Relaxed structures from a DFT study of Nb(CH3O)4 adsorbed on Si-terminated NbSi2(10-12)

They can include metastable forms and reference structures, such as a clean host or a free molecule. Learned potentials proposed many of the starting structures, and made any amorphous part.

A slab (C4H12Nb28O4Si60), relaxed in rev-vdW-DF2 with the first 45 atoms held:
108
Lattice="14.3393 0 0 -4.658 10.7008 0 0 0 25" pbc="T T F"
Si 10.837 1.617 6
Si 6.56 2.243 6.037
Si -0.275 5.184 6
Si 9.787 5.81 6.037
Si 2.952 8.751 6
Si -1.325 9.377 6.037
Si 13.782 0.504 6.487
Si 2.67 4.071 6.487
Si 5.897 7.638 6.487
Nb 8.364 0.541 6.881
Si 4.105 1.081 6.863
Nb 11.592 4.108 6.881
Si 7.332 4.648 6.863
Nb 0.479 7.674 6.881
Si 10.559 8.215 6.863
Nb 0.284 2.986 7.313
Nb 3.511 6.553 7.313
Nb 6.738 10.12 7.313
Nb 1.702 0.082 7.744
Nb 4.929 3.648 7.744
Nb 8.156 7.215 7.744
Si 9.119 3.031 7.763
Si -1.993 6.598 7.763
Si 1.234 10.165 7.763
Si 12.238 1.901 8.138
Si 1.126 5.468 8.138
Si 4.353 9.035 8.138
Si 6.803 2.023 8.588
Si 2.526 2.649 8.626
Si 10.03 5.59 8.588
Si 5.753 6.216 8.626
Si -1.082 9.157 8.588
Si 8.981 9.783 8.626
Si 9.748 0.911 9.076
Si -1.364 4.478 9.076
Si 1.863 8.045 9.076
Nb 4.331 0.947 9.47
Si 0.071 1.487 9.451
Nb 7.558 4.514 9.47
Si 3.298 5.054 9.451
Nb 10.785 8.081 9.47
Si 6.525 8.621 9.451
Nb 10.589 3.393 9.901
Nb -0.523 6.96 9.901
Nb 2.704 10.526 9.901
Nb 12.006 0.49 10.303
Nb 0.877 4.066 10.296
Si 8.322 6.989 10.324
Si -2.802 10.544 10.321
Si 5.123 3.433 10.352
Nb 4.13 7.617 10.354
Si 8.203 2.312 10.739
Si 11.441 5.867 10.707
Si 0.342 9.428 10.728
Si 2.675 2.429 11.207
Si 12.838 3.059 11.164
Si 6.001 5.974 11.167
Si 1.724 6.655 11.189
Si 4.941 10.204 11.17
Si 9.196 9.565 11.256
Si -2.158 8.44 11.728
Si 5.712 1.322 11.753
Si 8.89 4.879 11.768
Nb 0.312 1.377 12.043
Nb 3.543 4.952 11.981
Nb 6.78 8.547 12.018
Si 10.483 1.878 12.187
Si -0.689 5.457 12.157
Si 2.591 8.996 12.255
Nb 3.347 0.179 12.395
Nb 9.816 7.328 12.422
Nb 6.516 3.821 12.581
Nb 11.189 4.448 12.85
Si 12.277 0.236 12.94
Nb 7.971 0.864 12.868
Si 1.115 3.854 12.897
Nb 0.125 7.972 12.871
Si 4.531 7.329 13.007
Si 3.989 2.656 13.231
Si 7.323 6.316 13.201
Si -3.664 9.765 13.207
Si 12.832 2.617 13.561
Si 8.992 3.214 13.588
Si -2.17 6.839 13.616
Si 4.94 9.737 13.562
Si 1.03 10.379 13.614
Si 1.827 6.093 13.708
Nb 4.682 5.186 14.697
O 6.209 3.878 14.796
O 3.749 3.16 14.92
O 2.653 5.755 15.284
H 2.645 1.576 15.676
H 6.005 2.023 15.732
H 1.807 3.164 15.69
C 2.772 2.656 15.845
C 6.438 3.022 15.91
H 6.564 8.025 15.875
H 7.527 2.918 16.048
O 5.338 6.371 16.036
H 2.388 7.551 16.329
H 4.85 8.376 16.266
C 5.685 7.676 16.444
C 2.28 6.467 16.485
H 1.232 6.236 16.723
H 5.999 3.466 16.82
H 3.135 2.838 16.868
H 2.937 6.138 17.301
H 5.931 7.664 17.518

A slab (C4H12Nb28O4Si60), relaxed in rev-vdW-DF2 with the first 45 atoms held:
108
Lattice="14.3393 0 0 -4.658 10.7008 0 0 0 25" pbc="T T F"
Si 10.837 1.617 6
Si 6.56 2.243 6.037
Si -0.275 5.184 6
Si 9.787 5.81 6.037
Si 2.952 8.751 6
Si -1.325 9.377 6.037
Si 13.782 0.504 6.487
Si 2.67 4.071 6.487
Si 5.897 7.638 6.487
Nb 8.364 0.541 6.881
Si 4.105 1.081 6.863
Nb 11.592 4.108 6.881
Si 7.332 4.648 6.863
Nb 0.479 7.674 6.881
Si 10.559 8.215 6.863
Nb 0.284 2.986 7.313
Nb 3.511 6.553 7.313
Nb 6.738 10.12 7.313
Nb 1.702 0.082 7.744
Nb 4.929 3.648 7.744
Nb 8.156 7.215 7.744
Si 9.119 3.031 7.763
Si -1.993 6.598 7.763
Si 1.234 10.165 7.763
Si 12.238 1.901 8.138
Si 1.126 5.468 8.138
Si 4.353 9.035 8.138
Si 6.803 2.023 8.588
Si 2.526 2.649 8.626
Si 10.03 5.59 8.588
Si 5.753 6.216 8.626
Si -1.082 9.157 8.588
Si 8.981 9.783 8.626
Si 9.748 0.911 9.076
Si -1.364 4.478 9.076
Si 1.863 8.045 9.076
Nb 4.331 0.947 9.47
Si 0.071 1.487 9.451
Nb 7.558 4.514 9.47
Si 3.298 5.054 9.451
Nb 10.785 8.081 9.47
Si 6.525 8.621 9.451
Nb 10.589 3.393 9.901
Nb -0.523 6.96 9.901
Nb 2.704 10.526 9.901
Nb 12.005 0.487 10.309
Si 5.08 3.422 10.325
Nb 0.89 4.062 10.322
Si 8.324 6.998 10.307
Nb 4.125 7.653 10.337
Si -2.806 10.559 10.321
Si 8.21 2.302 10.73
Si 11.451 5.882 10.714
Si 0.339 9.434 10.712
Si 12.837 3.05 11.145
Si 1.727 6.64 11.181
Si 9.179 9.563 11.246
Si 4.951 10.211 11.155
Si 2.713 2.43 11.264
Si 5.944 5.997 11.259
Si 5.752 1.325 11.716
Si 8.968 4.917 11.668
Si -2.184 8.455 11.72
Nb 6.777 8.517 12.002
Nb 0.277 1.378 12.052
Si 10.41 1.877 12.055
Nb 3.531 4.946 12.057
Si -0.661 5.479 12.212
Si 2.593 9.016 12.26
Nb 3.374 0.202 12.391
Nb 6.598 3.786 12.416
Nb 9.809 7.342 12.405
Nb 11.213 4.428 12.828
Si 12.195 0.339 12.947
Nb 0.07 8.021 12.87
Nb 8.074 0.909 13
Si 1.129 3.842 12.962
Si 4.392 7.399 12.963
Si 4.21 2.639 13.197
Si 7.446 6.216 13.185
Si -3.695 9.784 13.196
Si 8.883 3.482 13.642
Si 1.714 6.214 13.591
Si -2.205 6.843 13.611
Si 5.19 9.74 13.632
Si 1.004 10.408 13.564
Si 13.032 2.851 13.691
Nb 10.391 1.682 14.785
O 8.345 1.114 15.116
O 12.725 2.318 15.292
O 5.584 9.955 15.293
H 7.554 9.229 15.391
H 7.01 2.678 15.515
H 13.751 0.509 15.568
C 7.404 1.752 15.976
H 6.281 8.136 16.022
C 6.605 9.186 15.952
H 6.561 1.06 16.137
C 13.552 1.458 16.095
H 0.167 1.964 16.301
O 10.563 1.74 16.713
H 7.872 2.002 16.937
H 13.015 1.269 17.032
H 6.743 9.6 16.96
H 9.323 0.343 17.635
C 10.027 1.159 17.874
H 10.845 0.75 18.494
H 9.502 1.92 18.477

A slab (C4H12Nb28O4Si60), relaxed in rev-vdW-DF2 with the first 45 atoms held:
108
Lattice="14.3393 0 0 -4.658 10.7008 0 0 0 25" pbc="T T F"
Si 10.837 1.617 6
Si 6.56 2.243 6.037
Si -0.275 5.184 6
Si 9.787 5.81 6.037
Si 2.952 8.751 6
Si -1.325 9.377 6.037
Si 13.782 0.504 6.487
Si 2.67 4.071 6.487
Si 5.897 7.638 6.487
Nb 8.364 0.541 6.881
Si 4.105 1.081 6.863
Nb 11.592 4.108 6.881
Si 7.332 4.648 6.863
Nb 0.479 7.674 6.881
Si 10.559 8.215 6.863
Nb 0.284 2.986 7.313
Nb 3.511 6.553 7.313
Nb 6.738 10.12 7.313
Nb 1.702 0.082 7.744
Nb 4.929 3.648 7.744
Nb 8.156 7.215 7.744
Si 9.119 3.031 7.763
Si -1.993 6.598 7.763
Si 1.234 10.165 7.763
Si 12.238 1.901 8.138
Si 1.126 5.468 8.138
Si 4.353 9.035 8.138
Si 6.803 2.023 8.588
Si 2.526 2.649 8.626
Si 10.03 5.59 8.588
Si 5.753 6.216 8.626
Si -1.082 9.157 8.588
Si 8.981 9.783 8.626
Si 9.748 0.911 9.076
Si -1.364 4.478 9.076
Si 1.863 8.045 9.076
Nb 4.331 0.947 9.47
Si 0.071 1.487 9.451
Nb 7.558 4.514 9.47
Si 3.298 5.054 9.451
Nb 10.785 8.081 9.47
Si 6.525 8.621 9.451
Nb 10.589 3.393 9.901
Nb -0.523 6.96 9.901
Nb 2.704 10.526 9.901
Nb 12.005 0.479 10.318
Si 5.085 3.434 10.311
Nb 0.895 4.056 10.302
Si 8.299 6.992 10.301
Nb 4.103 7.626 10.302
Si -2.781 10.589 10.364
Si 8.226 2.306 10.687
Si 11.466 5.862 10.693
Si 0.337 9.424 10.736
Si 9.246 9.568 11.108
Si 4.96 10.162 11.149
Si 12.854 3.028 11.177
Si 1.71 6.633 11.179
Si 2.682 2.415 11.264
Si 5.95 6.02 11.261
Si 5.754 1.326 11.637
Si 8.921 4.895 11.686
Si -2.168 8.531 11.704
Nb 0.26 1.348 12.04
Nb 3.53 4.971 12.038
Nb 6.823 8.512 12.075
Si 10.406 1.888 12.159
Si -0.621 5.448 12.218
Si 2.586 9.01 12.222
Nb 6.596 3.783 12.373
Nb 9.792 7.311 12.372
Nb 3.416 0.238 12.479
Nb 7.989 0.885 12.828
Nb 11.166 4.35 12.758
Si 1.136 3.776 12.942
Si 4.437 7.404 12.936
Si 12.184 0.275 12.984
Nb 0.058 8.062 13.028
Si 4.3 2.709 13.085
Si 7.442 6.168 13.221
Si 9.427 9.61 13.482
Si 1.133 10.513 13.546
Si 12.733 2.56 13.607
Si 8.914 3.291 13.591
Si 1.777 6.209 13.573
Si -2.353 6.536 13.591
Si 5.047 9.853 13.57
O 2.675 0.229 14.453
Nb -2.544 8.956 14.499
H 1.991 2.047 15.147
O -0.556 8.518 15.057
O -2.671 6.912 15.273
C 2.611 1.201 15.495
H 3.63 1.562 15.709
H 0.543 10.018 16
H -0.886 6.275 16.17
C 0.137 9.006 16.197
H 2.164 0.741 16.386
C -1.954 6.388 16.409
H 0.981 8.335 16.426
O -3.083 9.333 16.362
H 11.949 5.409 16.654
H 9.235 9.607 16.749
H 9.794 7.911 16.837
C 10.08 8.958 17.047
H -0.559 9.059 17.049
H -2.079 7.089 17.243
H 10.239 9.068 18.134

A slab (C4H12Nb28O4Si60), relaxed in rev-vdW-DF2 with the first 45 atoms held:
108
Lattice="14.3393 0 0 -4.658 10.7008 0 0 0 25" pbc="T T F"
Si 10.837 1.617 6
Si 6.56 2.243 6.037
Si -0.275 5.184 6
Si 9.787 5.81 6.037
Si 2.952 8.751 6
Si -1.325 9.377 6.037
Si 13.782 0.504 6.487
Si 2.67 4.071 6.487
Si 5.897 7.638 6.487
Nb 8.364 0.541 6.881
Si 4.105 1.081 6.863
Nb 11.592 4.108 6.881
Si 7.332 4.648 6.863
Nb 0.479 7.674 6.881
Si 10.559 8.215 6.863
Nb 0.284 2.986 7.313
Nb 3.511 6.553 7.313
Nb 6.738 10.12 7.313
Nb 1.702 0.082 7.744
Nb 4.929 3.648 7.744
Nb 8.156 7.215 7.744
Si 9.119 3.031 7.763
Si -1.993 6.598 7.763
Si 1.234 10.165 7.763
Si 12.238 1.901 8.138
Si 1.126 5.468 8.138
Si 4.353 9.035 8.138
Si 6.803 2.023 8.588
Si 2.526 2.649 8.626
Si 10.03 5.59 8.588
Si 5.753 6.216 8.626
Si -1.082 9.157 8.588
Si 8.981 9.783 8.626
Si 9.748 0.911 9.076
Si -1.364 4.478 9.076
Si 1.863 8.045 9.076
Nb 4.331 0.947 9.47
Si 0.071 1.487 9.451
Nb 7.558 4.514 9.47
Si 3.298 5.054 9.451
Nb 10.785 8.081 9.47
Si 6.525 8.621 9.451
Nb 10.589 3.393 9.901
Nb -0.523 6.96 9.901
Nb 2.704 10.526 9.901
Nb 12.015 0.481 10.295
Si 5.067 3.418 10.314
Nb 0.887 4.058 10.308
Si 8.319 6.998 10.314
Nb 4.122 7.652 10.337
Si -2.796 10.554 10.319
Si 8.201 2.291 10.724
Si 11.442 5.868 10.743
Si 0.338 9.434 10.717
Si 12.851 3.055 11.21
Si 5.946 6.024 11.246
Si 1.723 6.633 11.171
Si 9.187 9.56 11.243
Si 4.95 10.194 11.159
Si 2.726 2.436 11.258
Si 5.704 1.325 11.72
Si 8.967 4.89 11.7
Si -2.19 8.454 11.724
Nb 0.32 1.371 12.024
Si 10.409 1.85 12.001
Nb 3.539 4.956 12.043
Nb 6.78 8.544 12.037
Si -0.681 5.45 12.205
Si 2.553 9.032 12.232
Nb 3.357 0.202 12.405
Nb 6.536 3.807 12.407
Nb 9.8 7.333 12.4
Si 12.236 0.345 12.93
Nb 8.011 0.855 12.885
Si 1.135 3.841 12.923
Nb 11.204 4.351 12.9
Nb 0.061 8.01 12.863
Si 4.379 7.449 12.975
Si 4.191 2.642 13.214
Si 7.396 6.243 13.192
Si -3.713 9.775 13.204
Si 8.666 3.245 13.594
Si 1.761 6.243 13.577
Si -2.206 6.827 13.616
Si 1.04 10.427 13.62
Si 5.135 9.855 13.68
Si 13.023 2.53 13.831
Nb 10.532 1.709 14.658
O 9.883 3.928 14.72
H 7.661 9.348 15.207
O 5.756 10.232 15.294
O -0.711 2.297 15.392
H 9.325 5.688 15.658
H 0.712 3.743 15.87
C 9.685 4.691 15.945
C 6.864 9.567 15.94
C -0.267 3.364 16.218
H -0.981 4.208 16.218
H 6.498 8.627 16.378
H 10.655 4.755 16.453
O 10.482 1.956 16.569
H 8.953 4.169 16.574
H 7.257 10.228 16.722
H -0.158 2.98 17.243
H 9.739 0.409 17.738
C 10.225 1.395 17.831
H 11.166 1.28 18.396
H 9.556 2.06 18.406

A slab (C4H12Nb28O4Si60), relaxed in rev-vdW-DF2 with the first 45 atoms held:
108
Lattice="14.3393 0 0 -4.658 10.7008 0 0 0 25" pbc="T T F"
Si 10.837 1.617 6
Si 6.56 2.243 6.037
Si -0.275 5.184 6
Si 9.787 5.81 6.037
Si 2.952 8.751 6
Si -1.325 9.377 6.037
Si 13.782 0.504 6.487
Si 2.67 4.071 6.487
Si 5.897 7.638 6.487
Nb 8.364 0.541 6.881
Si 4.105 1.081 6.863
Nb 11.592 4.108 6.881
Si 7.332 4.648 6.863
Nb 0.479 7.674 6.881
Si 10.559 8.215 6.863
Nb 0.284 2.986 7.313
Nb 3.511 6.553 7.313
Nb 6.738 10.12 7.313
Nb 1.702 0.082 7.744
Nb 4.929 3.648 7.744
Nb 8.156 7.215 7.744
Si 9.119 3.031 7.763
Si -1.993 6.598 7.763
Si 1.234 10.165 7.763
Si 12.238 1.901 8.138
Si 1.126 5.468 8.138
Si 4.353 9.035 8.138
Si 6.803 2.023 8.588
Si 2.526 2.649 8.626
Si 10.03 5.59 8.588
Si 5.753 6.216 8.626
Si -1.082 9.157 8.588
Si 8.981 9.783 8.626
Si 9.748 0.911 9.076
Si -1.364 4.478 9.076
Si 1.863 8.045 9.076
Nb 4.331 0.947 9.47
Si 0.071 1.487 9.451
Nb 7.558 4.514 9.47
Si 3.298 5.054 9.451
Nb 10.785 8.081 9.47
Si 6.525 8.621 9.451
Nb 10.589 3.393 9.901
Nb -0.523 6.96 9.901
Nb 2.704 10.526 9.901
Nb 12.006 0.483 10.329
Si 5.079 3.423 10.312
Nb 0.901 4.045 10.305
Si 8.328 6.983 10.349
Nb 4.11 7.628 10.308
Si -2.77 10.578 10.357
Si 8.214 2.309 10.7
Si 11.442 5.865 10.717
Si 0.314 9.444 10.755
Si 9.165 9.487 11.146
Si 12.823 3.075 11.181
Si 5.95 5.989 11.214
Si 1.721 6.637 11.183
Si 4.957 10.201 11.178
Si 2.751 2.401 11.255
Si 5.694 1.33 11.686
Si 8.916 4.915 11.728
Si -2.182 8.463 11.739
Nb 0.301 1.44 11.98
Nb 3.546 4.948 12.022
Nb 6.751 8.502 12.038
Si -0.551 5.407 12.139
Si 10.42 1.862 12.154
Si 2.581 9.006 12.199
Nb 6.573 3.77 12.396
Nb 3.326 0.209 12.592
Nb 9.783 7.345 12.58
Nb 7.963 0.875 12.839
Nb 11.161 4.345 12.802
Si 4.397 7.344 12.944
Si 12.375 0.11 12.997
Si 1.226 3.745 12.967
Nb 0.072 8.016 13.005
Si 4.235 2.679 13.199
Si 7.335 6.187 13.204
Si -4.087 10.023 13.2
Si -2.143 6.481 13.485
Si 12.614 2.413 13.571
Si 8.908 3.265 13.587
Si 1.771 6.133 13.568
Si 4.892 9.711 13.572
Si 1.107 10.482 13.551
Nb -2.572 8.621 14.697
O -1.755 10.568 14.714
O 9.905 7.643 14.79
O -0.471 8.254 15.059
H 8.138 8.652 15.249
H 1.467 1.226 15.389
C 2.459 0.825 15.672
H 3.181 1.66 15.682
C 8.84 7.929 15.698
H 8.297 6.993 15.913
H 0.469 9.887 15.968
C 0.273 8.809 16.134
H 1.24 8.285 16.208
H 9.245 8.354 16.626
O -2.733 8.636 16.634
H 2.4 0.351 16.663
H -0.295 8.699 17.069
H 10.877 6.76 17.201
C -2.821 7.579 17.57
H -1.82 7.159 17.775
H -3.239 7.962 18.515
